Relaxed structures: amorphous SiO2/HfO2 with an oxide layer of 75% Ra and 25% Zr

Each slab has the added oxide between SiO2 below and HfO2 above. Learned potentials melted, quenched and relaxed it. DFT then relaxed only its middle, for up to 12 steps.

A slab (Hf24O106Ra6Si24Zr2), relaxed in r2SCAN:
162
Lattice="10.5 0 0 0 10.5 0 0 0 30" pbc="T T F"
O 8.869 8.301 5.415
O 10.175 5.834 5.537
O 0.759 0.532 5.673
O 0.396 3.266 5.718
O 6.502 7.397 5.663
O 6.655 10.052 5.666
O 6.299 2.237 5.802
O 8.28 4 5.817
O 0.887 8.255 5.977
Si 10.03 7.358 6.103
Si 7.415 8.677 6.06
Si 9.808 4.388 6.211
O 5.803 4.938 6.215
Si 6.811 3.659 6.409
Si 0.844 1.93 6.523
Si 6.358 0.833 6.647
Si 0.954 9.727 6.659
Si 6.037 6.415 6.858
O 2.39 1.992 7.086
O 2.43 9.941 7.327
O 4.859 0.7 7.363
O 7.738 0.859 7.545
O 4.779 7.23 7.5
O 10.222 1.77 7.723
O 9.678 7.114 7.667
O 7.6 8.695 7.702
O 10.159 9.803 7.681
Si 3.263 0.778 7.797
O 9.866 4.404 7.826
O 6.827 3.411 8.005
O 7.197 6.24 8.017
Si 9.21 0.554 8.192
Si 8.287 7.394 8.435
O 2.878 5.903 8.567
O 4.265 3.652 8.824
Si 3.914 7.117 8.843
O 1.601 3.727 8.995
Si 0.079 4.207 9.244
Si 5.803 3.215 9.262
Si 2.975 4.494 9.326
O 3.343 0.74 9.393
O 3.107 8.44 9.465
O 5.845 1.61 9.587
O 8.883 0.639 9.751
O 4.862 6.628 10.026
O 8.64 7.411 10.021
O 9.89 3.075 10.146
O 0.052 5.593 10.09
O 0.6 8.259 10.102
Si 4.588 0.981 10.385
Si 10.132 7.063 10.617
Si 2.054 8.703 10.664
Si 9.281 1.766 10.832
O 6.212 3.797 10.77
O 3.013 4.526 10.976
O 4.092 2.179 11.317
O 1.974 10.191 11.362
O 5.1 10.305 11.378
O 10.181 0.893 11.816
O 8.156 2.359 11.792
O 2.353 7.7 11.946
O 1.681 2.41 12.007
Si 3.093 3.221 11.98
Si 6.761 3.036 12.147
Si 1.213 0.846 12.244
O 10.304 7.052 12.249
Ra 4.687 6.257 12.425
Si 5.354 0.257 12.95
O 6.038 1.779 12.928
Si 1.23 7.23 13.102
O 6.867 4.222 13.257
O 3.559 3.727 13.404
O 3.946 0.428 13.695
O 1.2 0.657 13.828
O 6.263 9.735 13.798
O 1.733 5.942 13.869
O 1.085 8.441 14.178
O 7.508 7.296 14.464
Ra 1.139 3.554 14.722
Zr 7.475 5.317 14.881
Zr 2.497 9.967 14.87
O 3.975 8.514 15.103
Hf 5.948 8.37 15.288
Ra 4.87 2.504 15.476
O 9.303 5.29 15.488
O 5.63 6.298 15.778
Ra 9.597 8.068 15.837
O 2.808 1.085 16.054
O 6.855 4.113 16.451
O 2.895 4.12 16.64
Ra 2.617 6.899 16.833
O 1.707 9.456 16.777
O 6.592 9.096 16.968
Hf 5.88 5.484 17.615
Hf 2.537 0.466 17.918
Ra 9.282 3.885 17.991
O 4.021 2.078 18.254
O 1.256 2.166 18.321
O 5.015 7.273 18.314
O 7.592 5.889 18.431
O 8.623 0.46 18.508
Hf 2.715 3.703 18.523
O 1.141 5.047 18.584
O 4.394 4.863 18.803
O 0.1 7.635 18.811
O 4.259 10.184 18.941
Hf 6 8.965 18.986
Hf 9.766 9.412 19.153
O 8.021 8.417 19.447
O 1.159 10.325 19.375
O 6.411 2.421 19.77
O 2.68 7.443 19.908
Hf 4.714 1.409 20.062
Hf 1.011 6.3 20.124
Hf 7.962 1.303 20.248
Hf 0.803 1.551 20.317
O 9.566 2.541 20.31
Hf 4.322 6.375 20.272
Hf 7.698 6.542 20.35
O 2.754 2.032 20.479
O 5.888 7.745 20.587
O 6.253 10.473 20.608
O 9.566 5.602 20.662
O 2.647 5.019 20.775
O 6.204 5.24 20.789
O 9.616 10.39 20.85
O 0.899 1.095 22.387
O 4.403 1.09 22.387
O 7.907 1.094 22.391
O 0.903 6.346 22.399
O 4.405 6.341 22.396
O 7.91 6.343 22.395
O 0.906 3.818 22.595
O 4.402 3.814 22.585
O 7.908 3.817 22.59
O 0.907 9.065 22.587
O 4.408 9.063 22.581
O 7.911 9.066 22.585
Hf 2.656 4.932 22.883
Hf 6.155 4.931 22.876
Hf 9.657 4.935 22.884
Hf 2.657 10.18 22.867
Hf 6.159 10.181 22.87
Hf 9.658 10.185 22.873
Hf 0.904 2.343 23.977
Hf 4.403 2.343 23.973
Hf 7.905 2.345 23.977
Hf 0.908 7.599 23.982
Hf 4.409 7.597 23.977
Hf 7.91 7.597 23.978
O 2.653 1.05 24.338
O 6.154 1.05 24.343
O 9.655 1.052 24.348
O 6.16 6.301 24.348
O 2.657 3.491 24.41
O 6.152 3.492 24.4
O 9.655 3.494 24.41
O 2.657 6.304 24.354
O 9.657 6.305 24.357
O 2.66 8.746 24.401
O 6.159 8.743 24.399
O 9.659 8.748 24.405

A slab (Hf24O106Ra6Si24Zr2), relaxed in r2SCAN:
162
Lattice="10.5 0 0 0 10.5 0 0 0 30" pbc="T T F"
O 4.819 0.511 5.238
O 2.461 5.691 5.401
O 5.513 8.206 5.389
O 7.657 6.452 5.543
O 1.726 8.403 5.504
O 7.354 10.024 5.505
O 10.147 10.12 5.478
O 2.208 0.648 5.566
O 3.628 3.132 5.592
O 5.112 5.533 5.578
O 10.402 6.494 5.771
Si 5.764 9.775 5.833
Si 3.611 1.467 5.914
Si 3.704 4.766 6.004
Si 6.106 6.777 5.981
Si 1.471 6.856 6.039
Si 1.202 9.896 5.984
Si 8.765 9.824 6.322
Si 8.962 6.721 6.513
O 8.879 8.307 6.918
O 5.441 9.821 7.44
O 8.666 0.412 7.512
O 3.866 1.414 7.515
O 3.632 4.993 7.625
O 1.766 6.825 7.648
O 6.324 6.992 7.587
O 1.096 9.805 7.588
O 8.414 3.063 7.66
O 8.94 5.704 7.793
Si 5.03 0.634 8.331
Si 7.987 1.631 8.309
O 6.371 1.542 8.382
Si 3.048 6.274 8.469
Si 8.961 4.293 8.589
O 4.09 7.516 8.668
O 0.04 3.918 8.95
Si 5.654 7.213 9.04
Si 0.892 10.206 9.101
O 0.96 1.313 9.251
O 5.842 5.751 9.646
O 9.979 9.724 9.726
O 4.374 0.305 9.766
O 8.519 1.63 9.861
Si 0.877 2.827 9.871
O 7.95 4.338 9.889
O 2.574 5.749 9.902
O 1.947 9.247 9.909
O 2.462 3.103 10.148
O 6.243 8.341 10.057
O 5.228 3.514 10.564
Si 6.479 4.628 10.601
O 10.485 2.84 11.232
Si 3.734 3.244 11.159
Si 9.654 9.74 11.3
Si 4.309 0.276 11.383
Si 9.021 2.055 11.379
Si 3.067 6.058 11.406
Si 1.967 8.78 11.454
O 8.266 9.009 11.485
O 4.451 6.785 11.593
Si 6.655 8.88 11.552
O 5.78 10.257 11.849
O 3.907 1.778 11.929
O 2 7.213 11.902
O 9.567 0.65 12.046
O 3.162 9.758 12.036
O 3.259 4.543 12.103
O 6.663 5.139 12.112
O 0.475 9.115 12.083
O 8.017 2.704 12.377
O 6.523 8.022 12.896
Zr 5.539 6.415 13.301
Ra 8.603 4.261 14.305
O 3.972 7.198 14.323
Ra 0.813 9.749 14.724
O 6.198 5.404 14.915
O 5.649 8.835 15.641
Ra 5.783 1.226 15.669
Si 4.261 7.957 15.706
O 9.862 0.936 16.07
O 3.119 9.033 16.107
O 10.406 4.03 16.24
O 8.868 8.602 16.253
O 7.248 3.407 16.617
O 2.117 1.473 16.716
Hf 6.04 4.896 16.84
O 4.503 3.539 16.946
O 4.595 6.838 16.878
Hf 0.369 2.392 17.09
Zr 6.972 8.427 17.11
O 7.507 6.427 17.392
O 0.762 9.319 17.496
Hf 9.383 10.084 17.546
O 7.343 10.426 17.471
Ra 0.018 6.344 17.715
Hf 2.588 10.025 17.903
O 4.406 0.754 17.966
Hf 3.39 2.469 18.166
O 2.516 5.709 18.476
O 9.935 1.313 18.676
O 1.444 3.257 18.713
Hf 4.087 6.857 18.909
O 5.957 8 18.948
O 5.776 5.258 19.031
O 8.646 8.59 19.047
O 3.227 8.612 19.117
Ra 7.488 2.316 19.166
O 8.584 4.926 19.422
O 2.205 0.811 19.455
Hf 7.446 6.634 19.543
O 4.019 3.339 19.911
Hf 2.259 4.583 20.19
Hf 0.527 1.556 20.47
O 3.731 5.957 20.728
O 0.732 5.664 20.797
Ra 4.617 10.348 20.77
O 9.568 2.903 20.891
Hf 5.314 4.645 20.994
O 8.941 6.935 20.961
Hf 8.909 8.967 21.081
O 10.484 10.195 21.108
Hf 9.471 4.859 21.203
O 6.516 6.252 21.343
O 7.2 9.897 21.321
O 1.655 2.975 21.393
O 6.499 3.139 21.404
O 2.982 1.249 22.989
O 8.237 1.246 23.007
O 2.98 4.736 22.988
O 8.233 4.737 23.006
O 2.976 8.235 22.988
O 8.228 8.24 23.006
O 0.454 1.238 23.194
O 5.708 1.241 23.198
O 0.451 4.736 23.193
O 5.707 4.739 23.198
O 0.448 8.235 23.189
O 5.702 8.24 23.192
Hf 1.568 2.988 23.475
Hf 6.822 2.989 23.492
Hf 1.564 6.486 23.472
Hf 6.818 6.489 23.488
Hf 1.563 9.987 23.471
Hf 6.817 9.989 23.489
Hf 4.23 1.241 24.577
Hf 9.487 1.236 24.589
Hf 4.228 4.738 24.579
Hf 9.485 4.734 24.589
Hf 4.226 8.238 24.577
Hf 9.482 8.234 24.588
O 2.937 2.993 24.95
O 2.933 6.489 24.945
O 2.934 9.99 24.94
O 0.134 2.985 25.009
O 5.377 2.988 25.011
O 8.191 2.989 24.968
O 0.13 6.485 25.007
O 5.373 6.491 25.006
O 8.187 6.487 24.962
O 0.13 9.983 25.004
O 5.373 9.989 25.008
O 8.188 9.989 24.962

A slab (Hf24O106Ra6Si24Zr2), relaxed in r2SCAN:
162
Lattice="10.5 0 0 0 10.5 0 0 0 30" pbc="T T F"
O 3.032 5.545 5.389
O 1.016 7.548 5.423
O 3.666 2.724 5.465
O 10.329 9.98 5.614
O 8.821 7.913 5.69
O 6.169 8.656 5.814
O 4.324 0.111 5.85
O 1.853 0.997 5.997
O 9.912 2.078 6.11
O 6.963 6.157 6.054
Si 2.386 6.914 6.071
O 3.54 8.05 6.051
Si 10.304 8.427 6.092
Si 3.625 4.202 6.155
Si 3.38 1.358 6.317
Si 0.332 0.782 6.432
Si 7.364 7.682 6.357
Si 4.714 9.126 6.395
O 7.902 3.769 6.542
O 5.187 4.408 6.522
O 10.488 4.592 6.834
Si 6.7 4.818 6.9
Si 9.413 3.357 6.978
O 2.556 3.998 7.378
O 1.871 6.428 7.554
O 10.494 8.426 7.722
Si 1.29 4.928 7.79
O 3.558 1.579 7.924
O 0.295 0.471 8.036
O 7.48 7.823 7.957
O 4.841 9.188 7.996
O 9.469 2.91 8.538
O 6.757 5.049 8.511
Si 10.331 9.633 8.812
O 4.723 3.605 9.138
O 0.796 4.658 9.297
O 4.683 6.608 9.305
Si 4.185 1.973 9.372
Si 4.787 8.313 9.38
Si 5.464 5.076 9.483
Si 7.701 8.26 9.492
O 8.854 9.462 9.513
Si 10.078 3.665 9.889
O 1.009 9.61 9.93
O 5.445 1.243 10.084
O 6.228 8.658 10.074
O 2.933 1.219 10.188
O 3.564 8.991 10.239
O 8.881 4.639 10.414
O 8.201 7.082 10.451
Si 2.442 10.195 10.516
O 6.227 5.258 10.924
O 0.141 2.799 11.075
Si 7.852 5.619 11.107
O 7.59 1.992 11.45
Si 6.123 1.496 11.602
Ra 9.544 0.594 12.042
O 2.019 10.289 12.052
O 5.106 2.617 12.254
O 6.057 0.136 12.604
O 8.066 5.757 12.69
Ra 4.597 6.746 13.119
Si 2.082 0.5 13.508
Ra 0.795 4.209 13.627
O 3.386 1.404 13.73
Si 4.405 2.665 13.715
O 2.118 7.04 13.749
O 0.802 1.347 13.909
O 6.815 8.292 13.88
O 3.63 4.073 14.005
Si 6.477 9.915 14.037
Si 7.768 5.126 14.195
O 10.481 8.525 14.228
O 8.609 3.799 14.404
O 2.349 9.677 14.418
O 8.074 10.31 14.436
O 6.2 5.219 14.523
Si 1.563 8.236 14.623
Hf 8.684 8.369 14.919
O 5.371 2.53 14.995
O 8.502 6.298 15.168
O 5.542 10.115 15.308
Zr 4.756 4.345 15.978
Ra 7.842 1.956 16.148
O 0.757 5.593 16.098
O 1.794 8.142 16.246
O 3.905 6.191 16.309
Ra 2.866 0.653 16.692
O 8.911 8.247 16.868
Zr 9.473 5.869 17.005
O 6.405 4.016 17.054
O 3.428 3.36 17.16
Hf 2.137 6.459 17.222
O 9.483 3.931 17.365
Ra 5.923 8.533 17.482
O 0.27 7.018 18.279
O 4.512 10.371 18.49
O 7.978 5.791 18.628
O 0.945 10.056 18.602
O 8.325 10.214 18.607
O 1.287 2.285 18.684
O 1.386 4.839 18.773
Hf 9.886 8.943 18.8
O 4.646 5.107 18.872
Hf 6.479 3.946 19.007
Hf 3.078 3.53 19.15
O 8.009 2.619 19.232
Hf 10.181 3.424 19.167
O 5.112 2.568 19.435
O 2.77 7.124 19.363
O 6.12 7.518 20.093
Hf 4.557 0.703 20.234
Hf 1.246 0.785 20.239
Hf 0.977 6.258 20.22
Hf 8.275 0.839 20.271
Hf 4.416 6.378 20.321
Hf 7.845 6.579 20.428
O 9.671 7.506 20.364
O 2.917 2.03 20.471
O 10.044 1.981 20.538
O 9.998 4.857 20.654
O 9.886 10.032 20.723
O 6.444 0.023 20.768
O 2.873 4.96 20.822
O 6.496 4.98 20.802
O 2.874 10.058 20.823
O 1.14 0.825 22.425
O 4.648 0.827 22.42
O 8.15 0.821 22.429
O 1.137 6.072 22.425
O 4.646 6.072 22.422
O 8.142 6.071 22.425
O 1.141 3.547 22.614
O 8.141 3.543 22.614
O 4.644 3.55 22.614
O 1.145 8.8 22.617
O 4.649 8.802 22.605
O 8.151 8.797 22.617
Hf 2.892 4.668 22.907
Hf 6.395 4.668 22.908
Hf 9.89 4.666 22.907
Hf 2.898 9.919 22.903
Hf 6.402 9.919 22.903
Hf 9.898 9.92 22.914
Hf 1.143 2.083 24.006
Hf 4.645 2.084 24.004
Hf 8.143 2.083 24.01
Hf 1.142 7.334 24.006
Hf 4.645 7.337 23.998
Hf 8.144 7.332 24.007
O 2.899 0.795 24.371
O 6.396 0.796 24.373
O 9.898 0.794 24.386
O 2.892 3.236 24.434
O 6.393 3.237 24.438
O 9.892 3.235 24.435
O 2.893 6.047 24.371
O 6.395 6.046 24.377
O 9.892 6.043 24.377
O 2.898 8.486 24.428
O 6.393 8.487 24.429
O 9.895 8.484 24.442

A slab (Hf24O106Ra6Si24Zr2), relaxed in r2SCAN:
162
Lattice="10.5 0 0 0 10.5 0 0 0 30" pbc="T T F"
O 6.332 1.3 5.242
O 9.19 0.723 5.262
O 3.861 0.31 5.405
O 1.359 10.039 5.488
O 3.289 8.157 5.669
O 3.444 5.372 5.821
Si 7.74 1.018 6.016
Si 10.483 0.13 6.133
Si 4.929 1.329 6.095
Si 2.856 9.693 6.051
O 4.402 2.863 6.176
Si 3.821 6.833 6.448
O 5.456 6.79 6.465
O 7.414 4.981 6.735
O 1.947 3.514 6.821
Si 3.469 4.04 6.771
O 8.003 7.577 6.831
O 7.447 10.14 6.798
O 0.426 1.409 7.004
O 7.867 2.301 7.003
O 9.841 3.925 6.969
O 9.927 9.384 7.007
Si 6.879 6.454 7.16
Si 0.567 2.962 7.395
Si 8.284 3.799 7.43
Si 8.409 9.022 7.436
O 5.157 0.792 7.629
O 3.045 9.826 7.681
O 3.082 6.84 7.926
O 3.98 4.497 8.276
O 5.314 8.679 8.449
Si 4.472 10.071 8.455
O 6.716 6.516 8.779
O 0.556 2.949 9.013
O 8.104 3.951 9.022
O 8.279 9.181 9.028
O 2.812 1.938 9.35
Si 2.318 7.057 9.414
O 0.681 7.217 9.605
Si 5.75 7.488 9.602
Si 4.003 4.901 9.815
O 4.627 0.286 9.926
Si 1.377 2.209 10.147
O 2.558 5.575 10.121
O 2.93 8.358 10.168
O 4.888 6.229 10.273
Si 3.989 1.749 10.432
O 9.226 5.642 10.496
O 4.524 3.43 10.591
Si 8.428 4.239 10.575
Si 7.995 9.076 10.608
O 0.873 0.798 10.733
Si 10.151 6.89 10.842
O 6.547 8.284 10.782
O 9.38 3.039 11.211
O 9.217 8.188 11.203
O 1.81 3.331 11.259
Zr 2.32 9.977 11.384
O 7.945 10.492 11.382
O 7.082 4.36 11.456
O 3.459 1.158 11.826
O 0.407 6.597 12.236
O 6.327 1.811 12.493
Zr 5.625 3.611 12.637
Si 7.539 0.761 12.789
Si 9.816 2.848 12.784
Si 2.114 3.359 12.861
O 2.204 9.313 13.065
O 0.826 2.387 13.312
O 3.66 3.241 13.296
O 9.72 4.395 13.3
O 8.81 1.696 13.359
O 1.779 4.811 13.537
Si 0.349 5.574 13.498
O 7.12 10.203 13.882
O 6.003 4.561 14.292
Ra 4.763 8.874 14.326
O 0.083 6.363 14.853
Ra 8.972 8.648 14.919
O 6.747 6.975 15.362
Si 6.814 5.349 15.492
O 8.279 4.695 15.567
O 3.959 7.09 15.988
Ra 3.48 4.206 16.537
Hf 9.768 5.58 16.662
O 6.019 5.098 16.901
Ra 8.659 1.956 17.014
O 5.553 9.266 17.007
O 9.194 7.3 17.203
O 8.852 9.951 17.175
Hf 5.45 7.163 17.286
O 1.133 5.256 17.428
Ra 1.911 7.865 17.551
O 9.372 4.234 18.019
O 3.913 1.593 18.259
Hf 5.156 0.063 18.54
O 4.133 6.3 18.599
Hf 8.611 8.816 18.707
O 7.023 7.277 18.766
O 6.731 1.601 18.966
O 0.21 2.286 18.951
O 3.64 9.25 18.954
O 2.845 3.908 19.119
O 10.428 8.283 19.239
Hf 0.659 4.295 19.268
Ra 7.248 4.357 19.623
O 6.744 9.59 19.738
O 9.034 0.108 20.153
Hf 3.283 2.19 20.181
O 1.737 5.987 20.24
O 9.758 5.339 20.288
Hf 3.691 5.371 20.329
O 1.893 0.611 20.557
O 4.709 0.63 20.6
Hf 7.226 0.9 20.727
Hf 10.487 1.447 20.7
Hf 6.553 7.635 20.719
O 5.557 5.94 20.788
Hf 0.038 7.081 20.79
Hf 3.199 9.582 20.834
O 4.599 3.464 21.03
O 8.549 2.469 21.144
O 1.394 3.1 21.134
O 8.538 7.963 21.155
O 1.623 8.412 21.296
O 4.876 8.495 21.319
O 3.274 1.726 22.855
O 6.777 1.725 22.854
O 10.278 1.725 22.853
O 3.275 6.975 22.858
O 6.774 6.977 22.858
O 10.279 6.976 22.857
O 6.777 4.247 23.049
O 10.275 4.247 23.046
O 3.279 9.499 23.047
O 10.276 9.496 23.048
O 3.276 4.247 23.05
O 6.775 9.497 23.051
Hf 1.525 3.129 23.338
Hf 5.026 3.13 23.339
Hf 8.526 3.129 23.338
Hf 1.527 8.38 23.341
Hf 5.025 8.378 23.344
Hf 8.526 8.379 23.343
Hf 3.277 0.464 24.436
Hf 6.777 0.463 24.437
Hf 10.277 0.464 24.434
Hf 3.275 5.713 24.439
Hf 6.776 5.713 24.437
Hf 10.277 5.712 24.436
O 5.027 1.747 24.806
O 8.526 1.749 24.807
O 1.525 1.753 24.811
O 1.526 7.003 24.814
O 5.023 6.998 24.814
O 8.526 7 24.811
O 1.523 4.562 24.865
O 5.027 4.558 24.868
O 8.527 4.56 24.866
O 1.527 9.813 24.864
O 5.025 9.807 24.873
O 8.527 9.809 24.869

A slab (Hf24O106Ra6Si24Zr2), relaxed in r2SCAN:
162
Lattice="10.5 0 0 0 10.5 0 0 0 30" pbc="T T F"
O 3.067 4.83 5.309
O 5.625 4.54 5.429
O 4.667 7.1 5.378
O 2.52 8.545 5.505
O 5.421 1.825 5.69
O 1.335 2.779 5.719
Si 4.436 5.567 5.823
O 0.04 7.7 5.839
O 4.965 9.688 5.822
O 0.708 10.421 5.762
O 9.241 5.176 5.95
Si 4.02 8.399 6.114
O 3.071 0.876 6.211
O 7.597 3.036 6.188
Si 1.106 8.886 6.222
Si 1.522 1.25 6.325
Si 5.995 3.208 6.294
Si 2.011 4.146 6.351
Si 4.64 0.647 6.456
Si 10.241 6.297 6.617
O 1.077 5.396 6.805
Si 8.636 4.002 6.919
O 4.352 5.691 7.444
O 9.753 3.099 7.66
O 2.792 3.655 7.705
O 3.855 8.33 7.744
O 5.402 3.393 7.819
O 1.316 8.785 7.849
O 1.115 1.322 7.87
O 5.012 0.699 8.04
O 9.558 6.74 8.037
O 7.817 4.798 8.075
Si 4.153 4.334 8.303
Si 10.461 2.067 8.678
Si 2.661 8.774 8.766
Si 8.626 5.834 9.005
O 9.375 1.054 9.191
O 3.032 10.205 9.412
Si 4.34 0.645 9.509
O 4.048 4.739 9.834
O 7.654 6.786 9.839
Ra 8.086 9.612 9.835
O 0.636 2.818 9.981
O 2.57 7.757 10.016
O 3.831 2.051 10.128
O 9.491 4.988 10.054
O 5.463 0.057 10.573
Si 4.455 5.067 11.365
O 5.932 5.642 11.403
Si 7.111 6.729 11.43
O 0.109 6.789 11.547
Si 0.543 2.738 11.58
Si 9.742 5.43 11.577
Si 3.022 7.727 11.59
Si 3.567 2.312 11.732
O 6.903 8.225 11.762
O 3.41 6.179 11.941
O 4.214 8.748 11.897
O 2.056 2.674 12.147
O 9.995 9.362 12.091
Si 4.955 10.147 12.125
O 10.24 1.496 12.191
O 4.391 3.649 12.165
O 10.445 4.137 12.248
O 8.334 5.906 12.282
O 3.952 0.92 12.458
Si 0.279 8.014 12.624
O 1.872 8.274 12.563
Si 9.876 0.197 13.097
O 5.896 10.166 13.401
O 8.328 0.431 13.528
O 10.371 7.543 14.086
O 7.856 8.46 14.336
Si 7.257 9.923 14.291
O 0.304 10.427 14.36
O 6.483 5.71 14.552
Zr 8.163 6.446 14.699
Ra 1.559 4.68 15.073
O 9.327 4.954 15.53
Hf 0.252 8.899 15.793
O 6.938 10.371 15.811
O 2.793 2.716 16.488
O 2.93 6.239 16.537
Ra 4.288 0.253 16.567
O 0.409 7.072 16.618
O 1.996 9.116 16.631
O 8.197 7.097 16.671
Ra 5.354 5.136 16.826
Ra 8.757 1.873 16.903
O 9.409 9.667 16.961
O 6.276 2.624 17.395
Hf 9.652 5.623 17.444
O 5.603 8.268 17.351
Hf 7.519 8.877 17.365
O 0.341 3.87 17.619
Hf 2.131 7.427 17.816
Zr 2.023 2.631 18.237
O 8.08 5.287 18.624
O 7.212 0.35 18.813
O 0.589 1.263 18.802
O 0.489 6.297 18.919
O 3.965 1.559 18.982
O 3.721 6.586 19.021
O 3.743 9.287 19.017
Hf 6.022 2.337 19.293
O 7.34 8.235 19.274
Hf 5.234 7.971 19.352
O 1.207 8.803 19.635
O 2.476 3.911 19.722
O 5.317 4.236 19.688
O 7.611 3.234 20.218
Hf 7.226 5.144 20.424
Hf 0.34 10.493 20.373
Hf 3.946 0.136 20.486
Ra 10.288 3.612 20.496
Hf 3.674 5.246 20.506
Hf 0.217 7.329 20.569
Hf 7.557 9.915 20.578
O 9.395 8.95 20.678
O 5.563 9.258 20.828
O 5.573 6.403 20.948
O 9.111 0.957 21.021
O 5.607 1.224 21.047
O 2.079 0.835 21.069
O 9.033 6.15 21.059
O 2.018 6.407 21.137
O 0.325 5.017 22.696
O 3.822 5.015 22.697
O 7.322 5.016 22.695
O 0.324 10.267 22.694
O 3.823 10.265 22.695
O 7.324 10.266 22.692
O 0.325 2.294 22.889
O 3.825 2.293 22.89
O 7.324 2.293 22.888
O 0.325 7.543 22.889
O 3.824 7.542 22.892
O 7.325 7.542 22.888
Hf 2.074 1.18 23.179
Hf 5.574 1.18 23.178
Hf 9.075 1.181 23.177
Hf 2.073 6.429 23.181
Hf 5.574 6.429 23.18
Hf 9.075 6.429 23.18
Hf 0.325 3.765 24.278
Hf 3.825 3.765 24.28
Hf 7.324 3.765 24.279
Hf 0.325 9.017 24.279
Hf 3.825 9.015 24.279
Hf 7.325 9.015 24.276
O 9.073 10.309 24.65
O 2.075 2.618 24.703
O 5.574 2.619 24.703
O 9.074 2.618 24.702
O 2.071 5.06 24.655
O 5.574 5.061 24.655
O 9.074 5.059 24.652
O 2.074 7.869 24.705
O 5.576 7.87 24.702
O 9.075 7.868 24.704
O 2.072 10.31 24.653
O 5.575 10.311 24.652

A slab (Hf24O106Ra6Si24Zr2), relaxed in r2SCAN:
162
Lattice="10.5 0 0 0 10.5 0 0 0 30" pbc="T T F"
O 4.816 9.271 5.319
O 5.303 1.534 5.446
O 2.946 6.941 5.543
O 7.318 10.379 5.531
O 1.127 8.597 5.633
O 5.71 4.229 5.747
Si 5.718 0.02 5.893
O 1.994 0.681 5.963
O 5.503 6.865 6.027
Si 4.252 7.87 6.035
O 0.053 6.23 6.11
O 7.854 5.862 6.245
Si 1.434 7.113 6.228
O 9.991 10.393 6.237
Si 5.011 2.874 6.328
O 3.381 3.003 6.294
O 0.699 2.908 6.403
Si 8.499 0.38 6.543
O 8.59 2.023 6.52
Si 6.28 5.552 6.534
Si 1.025 9.971 6.462
Si 2.096 2.129 6.719
Si 9.253 5.872 7.078
Si 9.8 2.844 7.25
O 5.594 0.103 7.516
O 3.852 8.416 7.502
O 9.397 4.352 7.616
O 1.685 7.072 7.848
O 5.571 2.79 7.872
O 1.512 9.627 7.992
O 8.112 10.235 7.986
O 6.005 5.307 8.135
O 2.183 1.842 8.323
O 9.069 6.907 8.341
Si 2.499 8.381 8.384
O 10.091 1.973 8.587
Si 6.66 10.375 8.698
Si 5.738 3.947 9.011
O 6.72 8.657 9.002
Si 8.154 7.92 9.381
Si 0.998 1.897 9.459
O 7.147 3.487 9.798
O 4.545 4.081 9.992
O 2.728 8.302 9.968
O 8.998 9.266 10.023
O 6.766 0.523 10.15
O 0.97 0.535 10.352
O 1.192 3.085 10.581
O 7.78 6.846 10.558
Si 8.272 0.088 10.777
O 8.864 1.635 10.951
Si 8.092 3.178 11.058
O 8.92 4.588 11.348
Si 3.025 8.333 11.581
Ra 5.091 5.745 11.757
Si 1.128 0.217 11.922
Si 8.44 6.117 11.884
O 4.572 8.41 11.91
O 2.432 9.787 12.148
O 7.909 9.755 12.134
Si 1.489 3.206 12.202
O 2.35 7.05 12.337
O 7.204 2.88 12.39
O 9.469 7.364 12.379
O 2.937 3.811 12.635
O 10.425 9.876 12.583
O 1.304 1.626 12.742
Si 9.145 8.899 12.832
Ra 5.009 0.257 12.998
O 0.538 4.256 13.051
O 7.394 5.93 13.057
Hf 2.173 5.588 13.746
Si 7.455 2.558 13.971
O 7.457 0.92 14.101
O 4.013 5.524 14.383
O 8.75 9.027 14.396
O 8.861 3.032 14.627
O 6.128 3.137 14.673
O 3.587 1.465 15.078
Zr 3.986 3.383 15.072
O 0.79 6.286 15.112
Si 7.681 10.119 15.117
O 1.963 3.886 15.215
Zr 10.354 4.321 15.243
O 6.242 9.418 15.284
Ra 6.515 6.604 15.514
Ra 1.013 1.008 15.959
O 8.965 5.536 15.98
O 8.402 0.242 16.405
Hf 10.103 7.145 16.686
O 4.7 3.892 16.813
O 8.444 8.123 16.928
O 0.123 3.517 17.142
O 0.855 8.727 17.148
Ra 7.501 3.182 17.314
Ra 4.556 9.649 17.629
Hf 8.116 9.689 18.236
O 6.591 0.63 18.373
O 5.923 5.832 18.366
O 10.302 6.032 18.367
O 2.307 0.345 18.492
O 2.642 5.669 18.546
O 9.827 0.485 18.563
Hf 4.42 4.473 18.677
Hf 1.072 4.299 18.785
O 2.81 3.132 18.908
O 6.703 8.491 19.013
Hf 0.768 9.543 18.992
O 9.433 8.591 19.418
O 5.504 3.074 19.454
O 4.243 7.971 19.757
O 8.078 2.718 19.868
Hf 6.112 6.921 19.999
Hf 2.575 1.523 20.102
O 0.676 2.802 20.062
Hf 6.332 1.469 20.169
Hf 2.797 6.796 20.237
Hf 9.817 6.819 20.205
O 1.225 8.02 20.188
Hf 9.579 1.587 20.257
O 4.401 0.652 20.549
O 0.916 5.46 20.646
O 7.982 6.066 20.56
O 8.001 0.235 20.701
O 0.967 0.298 20.71
O 4.443 5.497 20.654
O 2.712 1.523 22.312
O 6.208 1.519 22.314
O 9.713 1.518 22.318
O 2.715 6.773 22.32
O 6.21 6.769 22.323
O 9.71 6.769 22.323
O 2.707 4.246 22.515
O 6.208 4.245 22.514
O 9.713 4.242 22.514
O 2.708 9.497 22.518
O 6.211 9.492 22.513
O 9.71 9.493 22.509
Hf 0.959 0.109 22.799
Hf 4.461 0.107 22.8
Hf 7.959 0.108 22.799
Hf 0.96 5.357 22.807
Hf 4.459 5.359 22.808
Hf 7.962 5.359 22.805
Hf 2.709 2.77 23.9
Hf 6.208 2.772 23.898
Hf 9.71 2.772 23.901
Hf 2.709 8.023 23.904
Hf 6.211 8.021 23.904
Hf 9.71 8.025 23.902
O 0.967 1.477 24.273
O 4.461 1.477 24.272
O 7.953 1.48 24.27
O 0.958 3.917 24.333
O 4.456 3.917 24.328
O 7.961 3.919 24.325
O 0.966 6.729 24.276
O 4.46 6.726 24.282
O 7.962 6.729 24.278
O 0.956 9.17 24.327
O 4.461 9.166 24.326
O 7.961 9.17 24.326
